Relaxed point defects in ZnMg3S4 (Pmn21)

Each is one defect in a periodic cell, named by the atoms that it adds and removes. Nearby atoms may have rearranged, and its site needn't be the most stable one. Unless it was free, the lattice is the bulk crystal's, which may come from another functional.

One S vacancy (Mg24S31Zn8, charge -2), relaxed in r2SCAN+rVV10:
63
Lattice="7.9212 6.8581 -6.396 7.9212 -6.8581 -6.396 -7.9212 6.8581 -6.396" pbc="T T T"
S 5.888 4.61 -16.766
S 9.955 4.614 -16.767
Mg 7.92 5.745 -15.993
S 3.894 5.696 -13.624
S 1.908 9.135 -13.637
S 1.914 2.255 -13.524
S 5.903 2.371 -13.536
S 9.932 2.365 -13.54
S 7.92 5.792 -13.534
Zn 7.913 0.79 -13.387
Zn -0.003 1.135 -12.775
Mg 3.986 1.102 -12.819
Mg 11.852 1.101 -12.82
Mg 5.905 4.637 -12.769
Mg 9.933 4.631 -12.771
Mg 3.887 7.97 -12.788
Mg 2.056 11.445 -12.831
Mg 1.923 4.592 -12.723
S 7.919 1.096 -10.674
S 0.001 8.049 -10.491
S 5.871 -2.257 -10.378
S 9.972 -2.26 -10.374
S 3.928 1.072 -10.36
S 11.912 1.073 -10.36
S -0.001 1.178 -10.425
S 5.861 4.62 -10.309
S 9.982 4.618 -10.311
S -1.928 4.663 -10.257
S 1.927 4.666 -10.257
S 3.943 7.917 -10.331
Mg 7.922 -1.113 -9.674
Mg 5.99 2.221 -9.724
Mg 9.849 2.22 -9.724
Zn 3.976 -1.156 -9.587
Zn 11.869 -1.157 -9.588
Mg 7.922 5.748 -9.592
Mg -1.966 9.143 -9.553
Mg 1.968 9.147 -9.557
Mg -1.98 2.314 -9.549
Mg 1.977 2.317 -9.55
Zn -3.897 5.698 -9.517
Zn 3.897 5.699 -9.518
Mg -0.002 5.922 -9.079
S 4.025 -1.17 -7.227
S 7.921 -1.046 -7.2
S 6.01 2.275 -7.24
S -3.781 5.64 -7.183
S 3.781 5.639 -7.184
S 6.001 -4.604 -7.13
S -1.988 2.161 -7.124
S 1.991 2.156 -7.126
S 7.921 5.771 -7.137
Mg -1.506 4.545 -6.467
Mg 1.514 4.535 -6.462
Mg 4.035 1.105 -6.392
Zn 0.001 1.174 -6.399
Zn 7.92 1.182 -6.405
Mg 5.865 4.586 -6.434
Mg 6 -2.268 -6.326
S 0 1.174 -4.027
S 3.979 1.057 -3.935
Mg -2.002 2.302 -3.2
Mg 2.003 2.299 -3.197

One interstitial S atom (Mg24S33Zn8, charge -2), relaxed in r2SCAN+rVV10:
65
Lattice="7.9212 6.8581 -6.396 7.9212 -6.8581 -6.396 -7.9212 6.8581 -6.396" pbc="T T T"
S 5.831 4.455 -16.686
S 10.008 4.456 -16.686
Zn 3.964 5.736 -15.982
Mg 7.919 5.407 -15.87
S 5.986 2.242 -13.554
S 9.855 2.243 -13.553
S 1.959 2.269 -13.619
S 3.878 5.65 -13.635
S 7.921 5.752 -13.47
S 1.94 9.148 -13.539
Mg 4.005 7.966 -12.89
Zn 7.92 1.133 -12.809
Mg 5.897 4.582 -12.79
Mg 9.946 4.583 -12.791
Mg 3.928 1.169 -12.747
Mg 11.914 1.169 -12.747
Zn 0 1.25 -12.657
Mg 1.911 11.459 -12.722
Mg 1.829 4.563 -12.58
S 0 3.55 -11.208
S 5.883 -2.161 -10.473
S 9.959 -2.16 -10.474
S 7.92 1.239 -10.474
S 0 7.941 -10.468
S -0.002 0.692 -10.364
S 6.003 4.609 -10.354
S 9.838 4.608 -10.354
S 4.089 7.996 -10.432
S 3.886 1.122 -10.311
S 11.954 1.124 -10.311
S -2.433 4.834 -10.161
S 2.431 4.831 -10.159
Mg -1.77 2.405 -9.806
Mg 1.768 2.403 -9.807
Mg -0.001 5.544 -9.758
Mg 7.921 -1.052 -9.701
Zn 3.956 -1.123 -9.586
Mg 5.899 2.303 -9.589
Mg 9.94 2.302 -9.588
Mg 7.921 5.839 -9.588
Mg -2.035 8.976 -9.612
Mg 2.034 8.977 -9.611
Zn 4.266 5.87 -9.471
S 7.921 -0.975 -7.291
S -1.899 2.273 -7.282
S 1.899 2.272 -7.282
S -0.001 5.805 -7.255
S 5.963 -4.589 -7.222
S 4.043 -1.207 -7.24
S 7.922 5.835 -7.157
S 5.978 2.29 -7.143
S -4.068 5.759 -7.143
S 4.068 5.759 -7.141
Mg -2.005 4.606 -6.555
Mg 2.004 4.606 -6.557
Mg 3.914 1.107 -6.492
Zn 0 1.187 -6.46
Zn 7.919 1.16 -6.425
Mg 6.011 4.601 -6.326
Mg 6.092 -2.294 -6.184
S -0.002 1.247 -4.102
S 3.829 1.14 -4.034
Mg -1.957 2.411 -3.239
Mg 1.952 2.412 -3.24
Zn 3.652 -0.988 -3.076

One interstitial Mg atom (Mg25S32Zn8, charge +1, atomic moments summing to 0.5 μB), loosely relaxed in r2SCAN+rVV10:
65
Lattice="7.9212 6.8581 -6.396 7.9212 -6.8581 -6.396 -7.9212 6.8581 -6.396" pbc="T T T"
S 9.933 4.738 -16.866
S 5.902 4.618 -16.75
Zn 3.968 5.679 -15.965
Mg 7.863 5.741 -15.857
S 9.83 2.307 -13.58
S 6.218 2.36 -13.607
S 4.009 5.619 -13.635
S 1.959 8.876 -13.628
S 2.09 2.199 -13.47
S 7.952 5.846 -13.446
Mg 4.261 1.27 -12.963
Mg 1.972 11.122 -12.957
Zn 7.999 1.131 -12.784
Mg 11.777 1.095 -12.797
Mg 2.014 4.551 -12.756
Mg 9.919 4.6 -12.751
Mg 4.029 7.887 -12.832
Mg 6.002 4.616 -12.724
Mg 1.776 0.144 -11.912
S 3.858 1.065 -10.479
S 7.898 1.155 -10.452
S 0.041 8.061 -10.479
S 5.88 -2.191 -10.388
S 11.926 1.034 -10.361
S 0.091 1.141 -10.359
S 3.934 7.927 -10.405
S 9.96 -2.276 -10.293
S -2.043 4.627 -10.288
S 2.051 4.628 -10.316
S 5.905 4.605 -10.287
S 9.984 4.583 -10.302
Mg 9.927 2.218 -9.657
Zn 4.005 -1.139 -9.555
Mg 7.931 -1.117 -9.576
Mg -1.961 2.273 -9.602
Mg 5.903 2.261 -9.615
Zn 3.972 5.745 -9.564
Mg 0.02 5.788 -9.611
Mg -1.935 9.163 -9.638
Mg 2.012 9.198 -9.63
Mg 1.99 2.368 -9.454
Zn -3.972 5.722 -9.528
Mg 7.955 5.744 -9.549
S 5.552 -4.336 -7.294
S 3.898 -1.04 -7.257
S 6.003 2.244 -7.168
S 3.993 5.683 -7.231
S 0.008 5.803 -7.164
S 7.916 -1.142 -7.132
S -1.916 2.279 -7.15
S 8.046 5.739 -7.083
S -4.053 5.753 -7.14
S 1.932 2.308 -7.047
Zn 7.513 -5.393 -6.636
Zn 7.892 1.071 -6.408
Mg -1.983 4.616 -6.426
Mg 6.005 4.579 -6.398
Mg 5.855 -2.149 -6.347
Zn 0.004 1.198 -6.303
Mg 3.962 1.19 -6.336
Mg 1.984 4.627 -6.345
S -0.016 1.19 -3.958
S 3.996 1.064 -3.898
Mg -2.057 2.335 -3.28
Mg 2.013 2.258 -3.135

One interstitial Zn atom (Mg24S32Zn9, charge +1, atomic moments summing to 0.6 μB), loosely relaxed in r2SCAN+rVV10:
65
Lattice="7.9212 6.8581 -6.396 7.9212 -6.8581 -6.396 -7.9212 6.8581 -6.396" pbc="T T T"
S 5.859 4.611 -16.761
S 9.936 4.637 -16.737
Mg 7.83 5.703 -15.899
S 1.929 2.296 -13.556
S 6.04 2.297 -13.569
S 3.97 5.697 -13.647
S 1.93 9.093 -13.567
S 9.854 2.278 -13.545
S 7.927 5.818 -13.496
Mg 4.035 1.135 -12.927
Mg 1.986 11.404 -12.895
Mg 11.871 1.116 -12.801
Zn 7.938 1.164 -12.786
Mg 1.969 4.625 -12.806
Mg 5.944 4.603 -12.778
Mg 9.896 4.586 -12.769
Mg 3.97 7.973 -12.81
Zn 1.951 0.064 -11.467
S 7.908 1.182 -10.452
S 0.002 8.056 -10.456
S 5.89 -2.24 -10.359
S 3.93 1.09 -10.358
S 11.899 1.071 -10.361
S 0.045 1.163 -10.428
S -2.005 4.602 -10.361
S 2.031 4.654 -10.36
S 3.959 7.945 -10.366
S 9.95 -2.231 -10.341
S 5.869 4.616 -10.344
S 9.962 4.602 -10.332
Mg 7.922 -1.093 -9.603
Zn 11.869 -1.135 -9.584
Mg -2.015 2.307 -9.582
Mg 5.963 2.316 -9.579
Mg 9.913 2.269 -9.617
Zn 3.96 5.741 -9.584
Mg -0.003 5.784 -9.602
Mg 7.917 5.752 -9.635
Mg -1.985 9.15 -9.617
Mg 1.987 9.112 -9.582
Zn 4.018 -1.168 -9.529
Mg 1.997 2.411 -9.493
S -3.913 5.67 -7.279
S 3.953 5.706 -7.251
S 5.962 -4.566 -7.162
S 3.954 -1.147 -7.224
S 7.914 -1.042 -7.164
S -1.913 2.259 -7.154
S 0.009 5.82 -7.161
S 7.893 5.797 -7.18
S 1.932 2.285 -7.093
S 5.989 2.262 -7.149
Zn 7.863 -5.663 -6.516
Mg 5.956 -2.246 -6.4
Mg 3.967 1.131 -6.374
Zn 0 1.179 -6.356
Zn 7.919 1.161 -6.394
Mg -1.938 4.582 -6.41
Mg 1.971 4.622 -6.379
Mg 5.925 4.587 -6.412
S -0.003 1.189 -4.025
S 3.964 1.064 -3.934
Zn 3.983 -1.163 -3.217
Mg -1.997 2.294 -3.216
Mg 1.993 2.301 -3.222

S in place of one Mg atom (Mg23S33Zn8, charge +2), loosely relaxed in r2SCAN+rVV10:
64
Lattice="7.9212 6.8581 -6.396 7.9212 -6.8581 -6.396 -7.9212 6.8581 -6.396" pbc="T T T"
S 5.922 4.581 -16.756
S 9.917 4.532 -16.715
Mg 7.925 5.771 -15.982
S 3.978 5.697 -13.693
S 1.921 2.271 -13.579
S 9.84 2.246 -13.542
S 5.946 2.276 -13.529
S 7.922 5.821 -13.543
S 1.901 9.099 -13.481
Mg 3.914 1.134 -12.753
Mg 11.891 1.122 -12.778
Zn 7.887 1.326 -12.75
Mg 2.037 4.57 -12.817
Mg 5.951 4.62 -12.793
Mg 9.879 4.592 -12.809
Mg 3.979 7.953 -12.817
Mg 1.915 11.448 -12.758
S 0.018 1.192 -10.464
S 5.89 -2.254 -10.373
S 9.958 -2.2 -10.449
S 7.925 1.147 -10.447
S 2.213 4.593 -10.382
S 5.947 4.564 -10.35
S 9.971 4.566 -10.353
S 3.992 7.91 -10.372
S 3.965 1.02 -10.323
S 11.906 1.105 -10.339
S -2.059 4.793 -10.258
S -0.107 7.738 -10.327
Zn 3.943 -1.198 -9.586
Mg 7.926 -1.139 -9.629
Zn 11.908 -1.14 -9.633
Mg -1.943 2.255 -9.582
Mg 2.01 2.269 -9.613
Mg 5.925 2.253 -9.583
Mg 9.913 2.255 -9.558
Zn 4.089 5.721 -9.579
S -0.137 5.761 -9.564
Mg 7.943 5.759 -9.608
Mg 2.062 9.079 -9.56
Mg -2.138 9.17 -9.537
S 3.99 5.715 -7.252
S -0.091 5.885 -7.299
S 3.957 -1.178 -7.239
S 7.955 -1.121 -7.179
S -1.926 2.273 -7.167
S 1.897 2.273 -7.18
S -4.016 5.711 -7.207
S 7.919 5.825 -7.166
S 5.984 -4.565 -7.12
S 5.992 2.241 -7.109
Zn 7.9 1.078 -6.612
Mg 5.957 -2.245 -6.454
Mg 2.019 4.577 -6.493
Zn 7.923 -5.681 -6.406
Mg 3.913 1.111 -6.442
Zn -0.006 1.167 -6.374
Mg -2.081 4.544 -6.396
Mg 5.971 4.6 -6.406
S 3.898 1.094 -3.989
S -0.009 1.182 -4.047
Mg -1.982 2.286 -3.184
Mg 1.944 2.348 -3.233
Zn 3.756 -1.016 -3.097

S in place of one Mg atom (Mg23S33Zn8, charge +4), relaxed in r2SCAN+rVV10:
64
Lattice="7.9212 6.8581 -6.396 7.9212 -6.8581 -6.396 -7.9212 6.8581 -6.396" pbc="T T T"
S 5.91 4.526 -16.718
S 9.918 4.538 -16.712
Zn 3.987 5.693 -16.008
Mg 7.91 5.71 -15.962
S 3.938 5.689 -13.662
S 5.956 2.242 -13.526
S 1.92 2.279 -13.545
S 9.874 2.254 -13.52
S 7.907 5.797 -13.53
S 1.936 9.135 -13.49
Mg 1.945 4.599 -12.969
Mg 5.922 4.604 -12.833
Mg 9.896 4.614 -12.832
Mg 3.979 7.953 -12.836
Mg 3.915 1.137 -12.73
Mg 11.919 1.15 -12.732
Zn 7.916 1.516 -12.671
Mg 1.902 11.467 -12.746
S 0.003 1.101 -10.515
S 5.882 -2.21 -10.442
S 9.953 -2.202 -10.429
S 7.914 1.19 -10.418
S 5.802 4.554 -10.382
S 9.941 4.557 -10.38
S 3.998 7.957 -10.387
S 3.916 1.077 -10.308
S 11.921 1.088 -10.309
S 0.014 7.615 -10.335
S -1.667 4.778 -10.215
S 1.745 4.797 -10.216
Mg 7.912 -1.123 -9.69
Mg 7.871 5.707 -9.657
Zn 3.934 -1.173 -9.615
Mg 5.885 2.262 -9.552
Mg 9.942 2.263 -9.551
S 0.021 5.699 -9.584
Mg -1.895 2.106 -9.522
Mg 1.901 2.113 -9.527
Mg -2.106 9.103 -9.529
Mg 2.098 9.12 -9.525
Zn 4.294 5.942 -9.425
S 0.012 5.781 -7.508
S 3.975 -1.183 -7.265
S 7.922 -1.059 -7.245
S -4.022 5.722 -7.212
S 4.001 5.73 -7.197
S 7.911 5.8 -7.218
S 5.998 -4.567 -7.14
S -1.9 2.238 -7.14
S 1.893 2.235 -7.142
S 5.972 2.269 -7.093
Zn 7.918 1.161 -6.827
Mg 5.98 -2.248 -6.554
Zn 7.916 -5.721 -6.463
Mg -2.104 4.51 -6.457
Mg 3.929 1.082 -6.445
Mg 2.099 4.503 -6.439
Mg 5.998 4.607 -6.357
Zn -0.004 1.119 -6.321
S 3.91 1.083 -3.994
S -0.006 1.158 -4.014
Mg -1.957 2.341 -3.211
Mg 1.947 2.344 -3.221
Zn 3.472 -0.889 -3.011

S in place of one Mg atom (Mg23S33Zn8, charge -2), loosely relaxed in r2SCAN+rVV10:
64
Lattice="7.9212 6.8581 -6.396 7.9212 -6.8581 -6.396 -7.9212 6.8581 -6.396" pbc="T T T"
S 5.944 4.58 -16.72
S 9.942 4.575 -16.724
Zn 4.046 5.742 -15.959
Mg 7.944 5.765 -16.002
S 6.025 2.256 -13.568
S 9.898 2.28 -13.562
S 3.987 5.676 -13.634
S 7.946 5.804 -13.554
S 1.941 2.27 -13.521
S 1.956 9.133 -13.534
Mg 3.987 1.135 -12.784
Mg 11.935 1.145 -12.783
Zn 0.004 1.183 -12.78
Mg 1.943 4.64 -12.8
Mg 5.969 4.576 -12.8
Mg 9.915 4.587 -12.824
Zn 0.009 7.961 -12.781
Mg 1.983 11.437 -12.763
Zn 7.972 1.264 -12.708
Mg 3.911 7.914 -12.718
S -2.478 4.533 -10.594
S 5.801 -2.268 -10.493
S 0.003 7.928 -10.504
S 0.001 1.18 -10.445
S 7.944 1.36 -10.361
S 2.14 4.626 -10.421
S 5.92 4.628 -10.363
S 9.848 4.62 -10.381
S 10.113 -2.287 -10.314
S 3.952 1.066 -10.342
S 11.977 1.093 -10.325
S 3.966 7.93 -10.295
Mg 7.949 -1.083 -10.161
Mg 1.972 2.394 -9.659
Zn 3.966 -1.169 -9.622
Mg 5.897 2.323 -9.571
Mg 9.999 2.308 -9.565
Zn 3.953 5.682 -9.621
Mg 7.884 5.78 -9.575
Mg 1.903 9.05 -9.641
Mg -1.887 9.057 -9.647
Mg -1.873 2.394 -9.448
S -0.988 4.763 -9.125
S 7.986 -1.015 -7.442
S 3.976 -1.154 -7.271
S -4.015 5.729 -7.279
S 6.033 -4.565 -7.203
S 1.931 2.263 -7.186
S 4.05 5.72 -7.245
S 5.982 2.275 -7.142
S 7.94 5.812 -7.133
S -1.971 2.12 -7.021
Mg -1.905 4.582 -6.723
Mg 6.076 -2.188 -6.594
S 0.138 5.842 -6.461
Mg 3.955 1.125 -6.428
Zn 0.033 1.158 -6.358
Mg 2.115 4.564 -6.371
Mg 5.987 4.58 -6.365
S 3.951 1.115 -3.98
S 0.036 1.2 -4.014
Mg -1.992 2.33 -3.265
Zn 3.766 -1.055 -3.202
Mg 2.017 2.307 -3.151

S in place of one Mg atom (Mg23S33Zn8, charge -4), relaxed in r2SCAN+rVV10:
64
Lattice="7.9212 6.8581 -6.396 7.9212 -6.8581 -6.396 -7.9212 6.8581 -6.396" pbc="T T T"
S 9.899 4.612 -16.724
S 5.962 4.538 -16.63
Mg 7.935 5.815 -15.919
Zn 4.01 5.58 -15.815
S 9.887 2.286 -13.571
S 1.963 2.32 -13.49
S 6.062 2.272 -13.541
S 4.014 5.588 -13.493
S 8.136 5.715 -13.477
S 1.978 9.1 -13.543
Zn 0.051 1.178 -12.762
Mg 4.003 1.219 -12.757
Zn 0.021 7.948 -12.772
Mg 3.991 7.922 -12.833
Zn 8.011 1.277 -12.676
Mg 12.068 1.422 -12.653
Mg 6.098 4.59 -12.748
Mg 1.89 4.667 -12.684
Mg 1.943 11.393 -12.745
Mg 10.353 4.503 -12.566
S 5.801 -2.235 -10.478
S 0.074 7.963 -10.501
S -0.064 1.252 -10.419
S 3.948 7.935 -10.399
S 10.098 -2.394 -10.274
S 3.966 1.212 -10.346
S 7.961 1.414 -10.312
S 2.013 4.697 -10.286
S 5.9 4.687 -10.304
S 11.913 0.862 -10.176
Mg 7.976 -1.064 -10.137
S 9.9 4.743 -10.125
Zn 3.92 -1.073 -9.775
Mg -2.079 2.619 -9.675
Mg 1.947 2.423 -9.627
Mg 10.073 2.36 -9.593
Zn 3.901 5.732 -9.553
Mg -1.856 8.99 -9.62
Mg 1.945 9.106 -9.618
Mg 5.928 2.388 -9.51
Mg 7.87 5.832 -9.476
Zn -3.777 5.604 -9.445
S -1.62 4.954 -9.218
S 6.217 -4.772 -7.561
S 3.978 -0.95 -7.477
S 7.947 -1.042 -7.411
S 1.984 2.327 -7.167
S 4.043 5.866 -7.178
S -1.883 2.144 -7.106
S 6.014 2.351 -7.083
Mg 5.931 -2.369 -6.952
S -4.103 5.807 -7.035
S 7.915 5.788 -7.044
Mg -1.903 4.662 -6.817
Zn 0.091 1.101 -6.454
Mg 3.994 1.172 -6.384
Mg 2.141 4.632 -6.34
Mg 5.926 4.654 -6.276
S 0.147 5.865 -6.341
S 4.6 -3.248 -5.196
S 0.117 1.158 -4.121
S 4.015 1.004 -3.943
Mg -1.938 2.285 -3.542
Mg 2.067 2.196 -3.133

S in place of one Mg atom (Mg23S33Zn8, charge +3, atomic moments summing to 0.7 μB), loosely relaxed in r2SCAN+rVV10:
64
Lattice="7.9212 6.8581 -6.396 7.9212 -6.8581 -6.396 -7.9212 6.8581 -6.396" pbc="T T T"
S 5.923 4.532 -16.737
S 9.903 4.547 -16.724
Zn 4.033 5.721 -15.986
Mg 7.908 5.732 -15.962
S 3.991 5.702 -13.653
S 1.932 2.244 -13.541
S 5.988 2.237 -13.545
S 9.844 2.247 -13.536
S 7.907 5.819 -13.527
S 1.934 9.129 -13.501
Mg 1.968 4.594 -13.045
Mg 3.954 1.126 -12.75
Mg 11.883 1.132 -12.765
Mg 5.953 4.575 -12.816
Mg 9.864 4.585 -12.819
Mg 3.985 7.971 -12.83
Mg 1.906 11.459 -12.763
Zn 7.918 1.268 -12.721
S 0.013 1.129 -10.492
S 0.034 7.686 -10.5
S 7.915 1.225 -10.403
S 5.772 4.564 -10.367
S 9.925 4.567 -10.364
S -1.631 4.784 -10.417
S 1.837 4.783 -10.432
S 3.982 7.946 -10.381
S 5.844 -2.238 -10.328
S 9.999 -2.226 -10.318
S 3.912 1.072 -10.316
S 11.938 1.105 -10.328
S 0.057 5.719 -9.756
Mg 7.917 -1.1 -9.731
Mg 7.842 5.718 -9.653
Zn 3.894 -1.164 -9.574
Mg -1.894 2.203 -9.56
Mg 1.923 2.22 -9.572
Mg 5.884 2.264 -9.553
Mg 9.946 2.262 -9.553
Mg -2.063 9.093 -9.55
Zn 4.103 5.86 -9.485
Mg 2.07 9.117 -9.542
S 7.937 -1.054 -7.289
S 3.938 -1.179 -7.234
S -1.914 2.281 -7.161
S 1.897 2.279 -7.165
S -4.002 5.699 -7.213
S 3.957 5.705 -7.217
S 7.902 5.798 -7.212
S 5.99 -4.599 -7.133
S 5.977 2.258 -7.101
S -0.008 5.825 -6.806
Zn 7.922 1.133 -6.684
Mg 5.988 -2.251 -6.64
Zn 7.916 -5.725 -6.437
Mg 3.917 1.103 -6.45
Zn -0.01 1.165 -6.361
Mg -2.069 4.538 -6.352
Mg 5.969 4.601 -6.386
Mg 2.051 4.534 -6.334
S 3.927 1.076 -3.993
S -0.004 1.164 -4.038
Mg -1.967 2.291 -3.189
Mg 1.957 2.305 -3.2
Zn 3.512 -0.911 -3.02

S in place of one Mg atom (Mg23S33Zn8, charge -1, atomic moments summing to 0.6 μB), loosely relaxed in r2SCAN+rVV10:
64
Lattice="7.9212 6.8581 -6.396 7.9212 -6.8581 -6.396 -7.9212 6.8581 -6.396" pbc="T T T"
S 5.883 4.59 -16.73
S 9.984 4.572 -16.732
Zn 3.97 5.727 -15.983
Mg 7.936 5.694 -16.007
S 3.95 5.694 -13.641
S 7.914 5.824 -13.558
S 1.942 9.131 -13.566
S 1.934 2.294 -13.547
S 6.014 2.282 -13.541
S 9.888 2.276 -13.535
Mg 11.918 1.139 -12.761
Zn 0.034 1.151 -12.792
Mg 3.976 1.159 -12.797
Zn 7.949 1.152 -12.804
Mg 5.943 4.601 -12.801
Mg 9.879 4.598 -12.813
Mg 3.95 7.97 -12.794
Mg 1.984 11.431 -12.775
Mg 1.96 4.621 -12.722
Zn 0.008 8.048 -12.707
S 0.058 1.098 -10.462
S -2.52 4.478 -10.515
S 9.972 -2.209 -10.387
S 3.992 1.065 -10.359
S 7.961 1.219 -10.448
S 5.923 4.615 -10.359
S 9.901 4.627 -10.361
S 0.012 8.021 -10.449
S 5.895 -2.235 -10.326
S 11.967 1.078 -10.316
S 2.191 4.559 -10.334
S 3.988 7.931 -10.349
S -0.547 4.68 -9.762
Zn 3.956 -1.134 -9.601
Mg 7.944 -1.068 -9.639
Mg 2.005 2.291 -9.608
Mg 5.956 2.296 -9.606
Mg 9.974 2.288 -9.606
Zn 4.002 5.721 -9.566
Mg 7.9 5.776 -9.594
Mg -1.905 9.104 -9.605
Mg 1.953 9.069 -9.608
Mg -1.831 2.319 -9.548
S 3.931 -1.128 -7.263
S 6.033 -4.588 -7.159
S 7.937 -1.028 -7.183
S 1.926 2.268 -7.153
S 5.999 2.275 -7.166
S -3.959 5.718 -7.224
S 4.003 5.723 -7.22
S 7.94 5.793 -7.154
S -1.938 2.271 -7.11
S 0.001 5.819 -7.101
Mg 5.955 -2.23 -6.538
Mg 1.971 4.62 -6.459
Mg 3.967 1.15 -6.411
Zn 0.003 1.183 -6.38
Mg -1.932 4.612 -6.388
Mg 5.964 4.582 -6.378
S 3.947 1.143 -3.957
S 0.023 1.199 -4.035
Mg -1.982 2.293 -3.211
Mg 1.987 2.359 -3.195
Zn 3.77 -0.994 -3.127

S in place of one Mg atom (Mg23S33Zn8, charge -3, atomic moments summing to 0.6 μB), relaxed in r2SCAN+rVV10:
64
Lattice="7.9212 6.8581 -6.396 7.9212 -6.8581 -6.396 -7.9212 6.8581 -6.396" pbc="T T T"
S 9.913 4.59 -16.71
S 5.95 4.574 -16.645
Mg 7.952 5.789 -15.903
Zn 3.982 5.587 -15.85
S 6.074 2.292 -13.558
S 1.955 2.331 -13.498
S 9.961 2.309 -13.508
S 4.015 5.596 -13.527
S 8.143 5.718 -13.459
S 1.975 9.114 -13.509
Zn 0.045 1.189 -12.763
Mg 4.013 1.249 -12.762
Mg 3.977 7.912 -12.812
Zn 8.019 1.28 -12.722
Mg 6.09 4.6 -12.745
Mg 1.906 4.671 -12.677
Zn 0.031 7.945 -12.738
Mg 1.927 11.411 -12.729
Mg 12.084 1.376 -12.616
Mg 10.345 4.548 -12.557
S 5.803 -2.256 -10.483
S 0.065 7.948 -10.459
S -0.028 1.217 -10.416
S 7.952 1.378 -10.365
S 3.943 7.917 -10.385
S 10.068 -2.356 -10.344
S 3.98 1.189 -10.35
S 2.003 4.683 -10.275
S 5.896 4.665 -10.302
Mg 7.953 -1.072 -10.188
S 11.894 0.902 -10.177
S 9.908 4.697 -10.137
Zn 3.924 -1.084 -9.769
Mg -2.029 2.443 -9.6
Mg 1.974 2.404 -9.627
Mg -1.859 9.04 -9.634
Mg 1.955 9.09 -9.582
Mg 10.011 2.321 -9.542
Mg 5.938 2.365 -9.508
Zn 3.9 5.713 -9.55
Mg 7.872 5.81 -9.498
S -1.736 4.902 -9.367
Zn -3.901 5.707 -9.403
S 6.165 -4.729 -7.497
S 4.004 -0.978 -7.463
S 8.007 -1.009 -7.442
S 1.988 2.312 -7.168
S 4.035 5.861 -7.18
S -1.877 2.126 -7.096
S 6.033 2.342 -7.078
S 7.914 5.809 -7.065
Mg 6.019 -2.299 -6.98
S -4.097 5.818 -7.031
Mg -1.974 4.601 -6.781
S 0.072 5.859 -6.537
Zn 0.118 1.096 -6.422
Mg 4.008 1.171 -6.392
Mg 2.096 4.64 -6.412
Mg 5.929 4.654 -6.296
S 4.838 -3.113 -5.072
S 0.103 1.162 -4.09
S 4.002 1.04 -3.94
Mg -1.961 2.267 -3.494
Mg 2.047 2.245 -3.143

S in place of one Zn atom (Mg24S33Zn7, charge +3, atomic moments summing to 0.6 μB), relaxed in r2SCAN+rVV10:
64
Lattice="7.9212 6.8581 -6.396 7.9212 -6.8581 -6.396 -7.9212 6.8581 -6.396" pbc="T T T"
S 5.849 4.588 -16.708
S 9.954 4.611 -16.725
Mg 7.899 5.543 -15.91
Zn 3.926 5.693 -15.948
S 6.045 2.3 -13.573
S 9.852 2.284 -13.553
S 2.235 2.432 -13.631
S 3.992 5.722 -13.632
S 7.939 5.816 -13.513
S 1.903 9.165 -13.525
Mg 4.135 1.073 -12.765
Zn 7.931 1.171 -12.775
Mg 5.955 4.592 -12.772
Mg 1.984 4.744 -12.76
Zn 0.002 8.034 -12.754
Mg 3.946 8.006 -12.784
Mg 11.66 0.969 -12.696
Mg 9.907 4.578 -12.742
Mg 2.089 11.428 -12.728
S -0.099 1.094 -10.634
S 7.918 1.172 -10.455
S 9.971 -2.241 -10.404
S 2.004 4.614 -10.351
S 0.018 8.025 -10.44
S 5.889 -2.278 -10.319
S 3.972 1.021 -10.348
S 11.846 1.05 -10.31
S -2.018 4.605 -10.329
S 5.88 4.6 -10.32
S 9.955 4.603 -10.29
S 3.973 7.908 -10.329
Mg 7.914 5.773 -9.805
Mg 7.937 -1.109 -9.654
Zn 3.973 -1.181 -9.562
Mg 2.096 2.325 -9.644
Mg 5.946 2.261 -9.606
Mg 9.863 2.272 -9.566
Zn 3.948 5.691 -9.605
Mg -0.002 5.774 -9.554
Mg -1.982 9.094 -9.611
Mg 1.996 9.124 -9.598
Mg -2.15 2.351 -9.54
S -3.953 5.703 -7.263
S 3.913 5.659 -7.271
S 3.993 -1.253 -7.239
S 7.945 -1.014 -7.205
S 1.91 2.211 -7.23
S 6.009 2.261 -7.168
S -1.914 2.26 -7.143
S -0.018 5.815 -7.132
S 6.081 -4.789 -7.017
S 7.784 5.966 -7.045
Mg 3.968 1.07 -6.478
S 7.787 -5.784 -6.351
Zn 0.005 1.172 -6.396
Mg 1.917 4.538 -6.45
Mg -1.967 4.596 -6.381
Mg 6.025 -2.119 -6.323
Mg 5.738 4.479 -6.304
S 3.996 1.038 -4.032
S 0.061 1.211 -4.04
Mg -1.965 2.254 -3.35
Mg 2.087 2.309 -3.32
Zn 3.963 -1.129 -3.201
